Relaxed structures: Pnma PdGe(011) on P63/mmc Mg(0001)

3 cells of PdGe(011) on 15 of Mg(0001), with [11-1] along [1-210]; the film is strained by +2.0% and +0.7% in the plane and −1.4% along its normal. The learned potential PET-MAD placed the film on the substrate, for up to three pairs of terminations. DFT then relaxed up to 6 Å on each side of the interface, with the rest of the substrate held and the rest of the film rigid, and the same atoms of each slab alone.

The interface (48 Ge, 75 Mg and 48 Pd atoms), relaxed in r2SCAN+rVV10:
171
Lattice="-4.7126 -8.1625 0 10.9962 -8.1625 0 0 0 38.4" pbc="T T F"
Mg 3.142 -12.697 7.698
Mg 6.284 -12.697 7.698
Mg -1.571 -9.976 7.698
Mg 1.571 -9.976 7.698
Mg 4.713 -9.976 7.698
Mg 7.855 -9.976 7.698
Mg -3.142 -7.255 7.698
Mg 0 -7.255 7.698
Mg 3.142 -7.255 7.698
Mg 6.284 -7.255 7.698
Mg 9.425 -7.255 7.698
Mg -1.571 -4.534 7.698
Mg 1.571 -4.534 7.698
Mg 4.713 -4.534 7.698
Mg 0 -1.814 7.698
Mg 6.285 -14.512 10.314
Mg 1.572 -11.791 10.314
Mg 4.714 -11.791 10.314
Mg 7.856 -11.791 10.314
Mg -3.14 -9.07 10.314
Mg 0.001 -9.07 10.314
Mg 3.143 -9.07 10.314
Mg 6.285 -9.07 10.314
Mg 9.427 -9.07 10.314
Mg -1.57 -6.35 10.314
Mg 1.572 -6.35 10.314
Mg 4.714 -6.35 10.314
Mg 7.856 -6.35 10.314
Mg 0.001 -3.629 10.314
Mg 3.143 -3.629 10.314
Mg 3.142 -12.697 12.911
Mg 6.284 -12.697 12.911
Mg -1.571 -9.976 12.911
Mg 1.571 -9.976 12.911
Mg 4.713 -9.976 12.911
Mg 7.854 -9.976 12.911
Mg -3.142 -7.256 12.911
Mg 0 -7.256 12.911
Mg 3.142 -7.256 12.911
Mg 6.284 -7.256 12.911
Mg 9.425 -7.256 12.911
Mg -1.571 -4.535 12.911
Mg 1.571 -4.535 12.911
Mg 4.713 -4.535 12.911
Mg 0 -1.814 12.911
Mg 7.908 -11.723 15.433
Mg 1.523 -6.315 15.391
Mg 4.736 -6.303 15.379
Mg 4.747 -11.782 15.473
Mg 3.143 -9.171 15.504
Mg -3.14 -9.06 15.51
Mg 0.022 -9.079 15.49
Mg 6.24 -9.09 15.541
Mg 9.37 -9.007 15.495
Mg -1.624 -6.375 15.47
Mg 7.894 -6.328 15.509
Mg 0.053 -3.614 15.474
Mg 6.272 -14.561 15.598
Mg 1.524 -11.793 15.584
Mg 3.133 -3.685 15.648
Mg 3.127 -7.232 17.645
Mg 6.177 -7.224 17.845
Mg -1.448 -4.622 17.841
Mg 6.502 -12.646 17.887
Mg 0.05 -7.138 17.906
Mg -0.244 -1.813 17.912
Mg 3.23 -12.579 17.975
Mg -1.575 -9.947 18.014
Mg 1.649 -9.982 18.229
Mg 7.754 -9.765 18.166
Mg -3.092 -7.157 18.315
Mg 4.722 -4.492 18.401
Mg 9.428 -7.14 18.5
Mg 1.601 -4.435 18.641
Mg 4.673 -9.776 18.673
Ge 5.132 -12.117 20.03
Ge 8.9 -11.466 19.968
Ge -0.016 -8.751 20.003
Ge 6.843 -5.926 20.01
Ge 1.128 -1.13 19.985
Ge 3.179 -6.409 20.052
Pd 9.585 -9.114 20.533
Pd 2.717 -11.732 20.626
Pd 5.188 -7.795 20.631
Pd 0.668 -6.387 20.649
Pd 7.223 -13.314 20.652
Pd 3.084 -2.468 20.705
Pd 6.831 -10.273 20.849
Pd 2.454 -8.799 20.759
Pd 0.301 -3.41 20.919
Pd -2.03 -7.518 20.955
Pd 4.454 -14.348 21.08
Pd 4.8 -4.795 21.132
Ge 6.546 -15.524 21.724
Ge 4.443 -9.998 21.727
Ge 7.563 -8.034 21.696
Ge -1.341 -5.235 21.713
Ge 0.783 -10.619 21.755
Ge 2.316 -4.612 21.794
Ge 3.656 -12.669 22.898
Ge 7.305 -11.991 22.854
Ge -1.583 -9.275 22.901
Ge 1.568 -7.307 22.856
Ge 5.251 -6.574 22.924
Ge -0.541 -1.823 22.851
Pd 5.741 -13.857 23.675
Pd 1.262 -12.431 23.714
Pd 8.055 -9.736 23.66
Pd 3.638 -8.416 23.66
Pd -0.835 -6.997 23.66
Pd 1.528 -2.977 23.677
Pd 5.265 -10.884 24.001
Pd 0.791 -9.492 24.039
Pd -3.64 -8.177 24.007
Pd 7.628 -6.783 23.973
Pd 3.168 -5.464 24.023
Pd -1.317 -4.059 24.004
Ge 2.868 -10.635 24.808
Ge 6.031 -8.618 24.797
Ge 9.674 -7.932 24.792
Ge -2.892 -5.906 24.796
Ge 0.759 -5.208 24.795
Ge 3.911 -3.187 24.81
Ge 5.746 -12.658 25.904
Ge 8.882 -10.594 25.902
Ge -0.02 -7.873 25.902
Ge 3.652 -7.217 25.904
Ge 6.787 -5.152 25.902
Ge 1.558 -1.775 25.904
Pd 4.134 -14.466 26.704
Pd 6.486 -10.393 26.701
Pd 2.039 -9.024 26.704
Pd -2.415 -7.672 26.701
Pd 4.392 -4.951 26.701
Pd -0.055 -3.582 26.704
Pd 8.111 -12.831 27.008
Pd 3.696 -11.551 27.011
Pd -0.79 -10.11 27.008
Pd 10.503 -8.831 27.011
Pd 6.017 -7.389 27.008
Pd 1.601 -6.11 27.011
Ge 6.526 -14.714 27.763
Ge 1.276 -11.272 27.76
Ge 4.432 -9.272 27.763
Ge 8.083 -8.552 27.76
Ge -0.819 -5.831 27.76
Ge 2.337 -3.831 27.763
Ge 4.215 -13.263 29.015
Ge 7.352 -11.202 29.015
Ge -1.549 -8.481 29.015
Ge 2.121 -7.822 29.015
Ge 5.258 -5.76 29.015
Ge 0.026 -2.38 29.015
Pd 4.914 -10.93 29.64
Pd 0.526 -9.708 29.635
Pd -3.988 -8.21 29.64
Pd 7.333 -6.987 29.635
Pd 2.82 -5.489 29.64
Pd -1.569 -4.266 29.635
Pd 6.679 -13.477 29.863
Pd 2.205 -12.051 29.881
Pd 9.013 -9.331 29.881
Pd 4.584 -8.036 29.863
Pd 0.111 -6.61 29.881
Pd 2.49 -2.594 29.863
Ge 4.989 -15.219 30.706
Ge 2.895 -9.777 30.706
Ge 6.609 -9.225 30.703
Ge -2.292 -6.504 30.703
Ge 0.8 -4.336 30.706
Ge 4.515 -3.784 30.703

The strained slab of Pnma PdGe(011) alone (48 Ge and 48 Pd atoms), relaxed in r2SCAN+rVV10:
96
Lattice="-4.7126 -8.1625 0 10.9962 -8.1625 0 0 0 24" pbc="T T F"
Ge 5.066 -12.066 6.597
Ge 8.775 -11.483 6.603
Ge -0.127 -8.762 6.603
Ge 2.971 -6.625 6.597
Ge 6.68 -6.041 6.603
Ge 0.877 -1.183 6.597
Pd 7.084 -13.233 7.505
Pd 2.665 -11.948 7.503
Pd 9.473 -9.228 7.503
Pd 4.99 -7.791 7.505
Pd 0.571 -6.507 7.503
Pd 2.895 -2.349 7.505
Pd 4.357 -14.285 7.71
Pd 6.774 -10.339 7.71
Pd 2.262 -8.843 7.71
Pd -2.127 -7.618 7.71
Pd 4.68 -4.897 7.71
Pd 0.168 -3.401 7.71
Ge 6.425 -15.52 8.287
Ge 0.65 -10.729 8.298
Ge 4.331 -10.079 8.287
Ge 7.457 -8.009 8.298
Ge -1.444 -5.288 8.298
Ge 2.236 -4.637 8.287
Ge 3.663 -12.712 9.614
Ge 7.302 -11.975 9.604
Ge -1.6 -9.254 9.604
Ge 1.569 -7.27 9.614
Ge 5.207 -6.533 9.604
Ge -0.526 -1.829 9.614
Pd 5.732 -13.866 10.314
Pd 1.245 -12.427 10.319
Pd 8.052 -9.707 10.319
Pd 3.638 -8.424 10.314
Pd -0.849 -6.986 10.319
Pd 1.543 -2.982 10.314
Pd 5.23 -10.876 10.624
Pd 0.768 -9.511 10.626
Pd -3.671 -8.155 10.624
Pd 7.575 -6.79 10.626
Pd 3.136 -5.434 10.624
Pd -1.327 -4.07 10.626
Ge 2.844 -10.636 11.441
Ge 5.994 -8.624 11.445
Ge 9.651 -7.915 11.441
Ge -2.908 -5.903 11.445
Ge 0.749 -5.194 11.441
Ge 3.899 -3.182 11.445
Ge 5.705 -12.66 12.556
Ge 8.841 -10.595 12.555
Ge -0.061 -7.874 12.555
Ge 3.611 -7.218 12.556
Ge 6.746 -5.154 12.555
Ge 1.516 -1.776 12.556
Pd 4.093 -14.467 13.357
Pd 6.445 -10.394 13.354
Pd 1.998 -9.025 13.357
Pd -2.457 -7.673 13.354
Pd 4.35 -4.952 13.354
Pd -0.097 -3.584 13.357
Pd 8.07 -12.832 13.66
Pd 3.654 -11.553 13.663
Pd -0.832 -10.112 13.66
Pd 10.461 -8.832 13.663
Pd 5.975 -7.391 13.66
Pd 1.56 -6.111 13.663
Ge 6.485 -14.716 14.415
Ge 1.234 -11.274 14.413
Ge 4.391 -9.274 14.415
Ge 8.042 -8.553 14.413
Ge -0.86 -5.832 14.413
Ge 2.296 -3.832 14.415
Ge 4.174 -13.265 15.668
Ge 7.311 -11.204 15.668
Ge -1.591 -8.483 15.668
Ge 2.08 -7.823 15.668
Ge 5.217 -5.762 15.668
Ge -0.015 -2.382 15.668
Pd 4.873 -10.932 16.293
Pd 0.485 -9.709 16.287
Pd -4.029 -8.211 16.293
Pd 7.292 -6.988 16.287
Pd 2.778 -5.49 16.293
Pd -1.61 -4.268 16.287
Pd 6.637 -13.479 16.515
Pd 2.164 -12.053 16.533
Pd 8.971 -9.332 16.533
Pd 4.543 -8.037 16.515
Pd 0.07 -6.611 16.533
Pd 2.448 -2.596 16.515
Ge 4.948 -15.221 17.359
Ge 2.854 -9.779 17.359
Ge 6.568 -9.227 17.356
Ge -2.334 -6.506 17.356
Ge 0.759 -4.337 17.359
Ge 4.474 -3.785 17.356
